Relaxed structures: Imm2 Cu2SnTe3(010) on Pnna GeAsSe(001)

6 cells of Cu2SnTe3(010) on 3 of GeAsSe(001), with [20-1] along [010]; the film is strained by +2.7% and −3.9% in the plane and +0.4% along its normal. The learned potential PET-MAD placed the film on the substrate, for up to three pairs of terminations. DFT then relaxed up to 6 Å on each side of the interface, with the rest of the substrate held and the rest of the film rigid, and the same atoms of each slab alone.

The interface (48 As, 24 Cu, 48 Ge, 48 Se, 12 Sn and 36 Te atoms), relaxed in r2SCAN+rVV10:
216
Lattice="0 10.1889 0 -15.2734 0 0 0 0 50.4" pbc="T T F"
Se -10.534 1.583 7.445
Se -5.443 1.583 7.445
Se -0.352 1.583 7.445
Se -12.373 8.609 7.443
Se -7.282 8.609 7.443
Se -2.191 8.609 7.443
As -13.125 4.232 7.721
As -8.034 4.232 7.721
As -2.943 4.232 7.721
As -14.871 5.965 7.72
As -9.78 5.965 7.72
As -4.689 5.965 7.72
Ge -11.45 0 8.927
Ge -6.359 0 8.927
Ge -1.268 0 8.927
Ge -14.243 2.556 9.119
Ge -9.152 2.556 9.119
Ge -4.061 2.556 9.119
Ge -13.752 7.64 9.121
Ge -8.661 7.64 9.121
Ge -3.57 7.64 9.121
Ge -11.453 5.096 9.324
Ge -6.362 5.096 9.324
Ge -1.27 5.096 9.324
As -13.128 0.879 10.519
As -8.037 0.879 10.519
As -2.946 0.879 10.519
As -14.868 9.315 10.525
As -9.777 9.315 10.525
As -4.686 9.315 10.525
Se -10.555 3.491 10.799
Se -5.464 3.491 10.799
Se -0.373 3.491 10.799
Se -12.348 6.698 10.799
Se -7.257 6.698 10.799
Se -2.166 6.698 10.799
Se -13.093 3.502 13.422
Se -8.002 3.502 13.422
Se -2.91 3.502 13.422
Se -14.909 6.687 13.422
Se -9.818 6.687 13.422
Se -4.726 6.687 13.422
As -10.582 0.873 13.657
As -5.491 0.873 13.657
As -0.4 0.873 13.657
As -12.328 9.316 13.657
As -7.237 9.316 13.657
As -2.146 9.316 13.657
Ge -14.001 5.094 14.908
Ge -8.91 5.094 14.908
Ge -3.818 5.094 14.908
Ge -11.678 2.547 15.083
Ge -6.587 2.547 15.083
Ge -1.496 2.547 15.083
Ge -11.232 7.642 15.083
Ge -6.141 7.642 15.083
Ge -1.05 7.642 15.083
Ge -14.001 0 15.259
Ge -8.91 0 15.259
Ge -3.818 0 15.259
As -10.582 4.222 16.51
As -5.491 4.222 16.51
As -0.4 4.222 16.51
As -12.328 5.967 16.51
As -7.237 5.967 16.51
As -2.146 5.967 16.51
Se -13.093 1.592 16.745
Se -8.002 1.592 16.745
Se -2.91 1.592 16.745
Se -14.909 8.597 16.745
Se -9.818 8.597 16.745
Se -4.726 8.597 16.745
Se -10.547 1.592 19.344
Se -5.456 1.592 19.344
Se -0.365 1.592 19.344
Se -12.363 8.597 19.344
Se -7.272 8.597 19.344
Se -2.181 8.597 19.344
As -13.128 4.222 19.579
As -8.037 4.222 19.579
As -2.945 4.222 19.579
As -14.874 5.967 19.579
As -9.783 5.967 19.579
As -4.691 5.967 19.579
Ge -11.455 0 20.829
Ge -6.364 0 20.829
Ge -1.273 0 20.829
Ge -14.224 2.547 21.005
Ge -9.133 2.547 21.005
Ge -4.041 2.547 21.005
Ge -13.778 7.642 21.005
Ge -8.687 7.642 21.005
Ge -3.595 7.642 21.005
Ge -11.455 5.094 21.181
Ge -6.364 5.094 21.181
Ge -1.273 5.094 21.181
As -13.128 0.873 22.431
As -8.037 0.873 22.431
As -2.945 0.873 22.431
As -14.874 9.316 22.431
As -9.783 9.316 22.431
As -4.691 9.316 22.431
Se -10.547 3.502 22.666
Se -5.456 3.502 22.666
Se -0.365 3.502 22.666
Se -12.363 6.687 22.666
Se -7.272 6.687 22.666
Se -2.181 6.687 22.666
Se -13.025 3.54 25.177
Se -14.869 6.766 25.201
Se -2.979 3.432 25.313
Se -4.791 6.617 25.268
Se -7.982 3.529 25.362
Se -9.787 6.712 25.361
As -10.576 0.873 25.526
As -0.401 0.873 25.505
As -12.321 9.32 25.546
As -2.153 9.335 25.497
As -5.494 0.894 25.593
As -7.216 9.32 25.563
Ge -13.959 5.132 26.636
Ge -3.846 5.071 26.772
Ge -1.503 2.523 26.944
Ge -11.668 2.597 26.889
Ge -8.906 5.108 26.852
Ge -1.024 7.658 26.884
Ge -6.595 2.558 27.036
Ge -6.133 7.615 26.96
Ge -11.239 7.656 26.994
Ge -14.014 0.008 27.121
Ge -8.909 0.01 27.134
Ge -3.787 0.002 27.146
As -0.35 4.25 28.233
As -2.105 5.965 28.282
As -10.625 4.231 28.401
As -5.478 4.235 28.449
As -12.38 5.964 28.351
As -7.222 5.984 28.448
Se -13.127 1.68 28.534
Se -4.64 8.521 28.572
Se -14.953 8.618 28.607
Se -2.832 1.543 28.668
Se -8.035 1.581 28.654
Se -9.864 8.667 28.656
Te -0.392 3.555 31.543
Te -13.085 0.148 31.606
Te -5.452 0.214 31.578
Te -7.917 3.648 31.61
Te -10.507 6.965 31.615
Te -2.931 6.959 31.583
Cu -13.488 2.536 32.27
Cu -5.762 2.586 32.313
Cu -0.752 5.928 32.284
Cu -8.305 6.013 32.314
Cu -10.9 9.341 32.307
Cu -3.286 9.349 32.281
Te -9.389 0.137 34.043
Te -1.776 0.116 34.045
Sn -9.145 2.946 33.973
Sn -1.484 2.926 34.001
Te -11.966 3.495 34.028
Sn -11.71 6.3 33.999
Sn -4.037 6.356 34.024
Te -14.518 6.885 34.048
Sn -14.247 9.692 34.01
Sn -6.574 9.772 34.001
Te -4.282 3.545 34.081
Te -6.833 6.963 34.087
Cu -13.107 2.813 36.23
Cu -5.49 2.84 36.237
Cu -8.035 6.229 36.238
Cu -0.389 6.207 36.245
Cu -10.564 9.622 36.222
Cu -2.935 9.627 36.234
Te -12.966 0.287 36.348
Te -7.886 3.704 36.339
Te -10.431 7.095 36.339
Te -5.323 0.317 36.365
Te -0.227 3.684 36.358
Te -2.77 7.103 36.373
Te -9.146 0.3 38.167
Te -1.509 0.3 38.167
Te -11.692 3.696 38.167
Te -4.055 3.696 38.167
Te -14.237 7.092 38.167
Te -6.601 7.092 38.167
Cu -9.295 2.826 38.287
Cu -1.659 2.826 38.287
Cu -11.841 6.223 38.287
Cu -4.204 6.223 38.287
Cu -14.386 9.619 38.287
Cu -6.75 9.619 38.287
Te -13.216 0.144 40.462
Te -5.579 0.144 40.462
Sn -12.96 2.951 40.54
Sn -5.323 2.951 40.54
Te -8.124 3.54 40.462
Te -0.488 3.54 40.462
Sn -7.869 6.347 40.54
Sn -0.232 6.347 40.54
Te -10.67 6.936 40.462
Te -3.033 6.936 40.462
Sn -10.414 9.744 40.54
Sn -2.777 9.744 40.54
Cu -9.647 2.536 42.191
Cu -2.01 2.536 42.191
Cu -12.192 5.932 42.191
Cu -4.556 5.932 42.191
Cu -14.738 9.328 42.191
Cu -7.101 9.328 42.191
Te -9.257 0.172 42.95
Te -1.62 0.172 42.95
Te -11.802 3.568 42.95
Te -4.166 3.568 42.95
Te -14.348 6.964 42.95
Te -6.711 6.964 42.95

The strained slab of Imm2 Cu2SnTe3(010) alone (24 Cu, 12 Sn and 36 Te atoms), relaxed in r2SCAN+rVV10:
72
Lattice="0 10.1889 0 -15.2734 0 0 0 0 25.6" pbc="T T F"
Te -13.05 0.177 7.128
Te -5.413 0.177 7.128
Te -7.959 3.574 7.128
Te -0.322 3.574 7.128
Te -10.504 6.97 7.128
Te -2.868 6.97 7.128
Cu -13.45 2.53 7.898
Cu -5.813 2.53 7.898
Cu -8.359 5.926 7.898
Cu -0.722 5.926 7.898
Cu -10.904 9.323 7.898
Cu -3.268 9.322 7.898
Sn -9.13 2.937 9.527
Sn -1.493 2.937 9.528
Sn -11.675 6.333 9.527
Sn -4.039 6.333 9.528
Sn -14.221 9.73 9.527
Sn -6.584 9.729 9.527
Te -9.387 0.13 9.623
Te -1.751 0.13 9.623
Te -11.933 3.526 9.623
Te -4.296 3.526 9.623
Te -14.478 6.923 9.623
Te -6.842 6.922 9.623
Cu -13.114 2.825 11.794
Cu -5.478 2.825 11.794
Cu -8.023 6.222 11.794
Cu -0.386 6.222 11.794
Cu -10.569 9.618 11.794
Cu -2.932 9.618 11.794
Te -12.962 0.299 11.89
Te -5.325 0.3 11.89
Te -7.871 3.696 11.89
Te -0.234 3.696 11.89
Te -10.416 7.092 11.89
Te -2.78 7.092 11.89
Te -9.131 0.294 13.719
Te -1.495 0.294 13.719
Te -11.677 3.69 13.719
Te -4.04 3.69 13.719
Te -14.222 7.087 13.719
Te -6.586 7.087 13.719
Cu -9.28 2.821 13.839
Cu -1.644 2.821 13.839
Cu -11.826 6.217 13.839
Cu -4.189 6.217 13.839
Cu -14.371 9.614 13.839
Cu -6.735 9.614 13.839
Te -13.201 0.138 16.015
Te -5.564 0.138 16.015
Te -8.11 3.535 16.015
Te -0.473 3.535 16.015
Te -10.655 6.931 16.015
Te -3.018 6.931 16.015
Sn -12.945 2.946 16.092
Sn -5.308 2.946 16.092
Sn -7.854 6.342 16.092
Sn -0.217 6.342 16.092
Sn -10.399 9.738 16.092
Sn -2.763 9.738 16.092
Cu -9.632 2.53 17.743
Cu -1.995 2.53 17.743
Cu -12.177 5.927 17.743
Cu -4.541 5.927 17.743
Cu -14.723 9.323 17.743
Cu -7.086 9.323 17.743
Te -9.242 0.166 18.502
Te -1.605 0.166 18.502
Te -11.787 3.562 18.502
Te -4.151 3.562 18.502
Te -14.333 6.959 18.502
Te -6.696 6.959 18.502
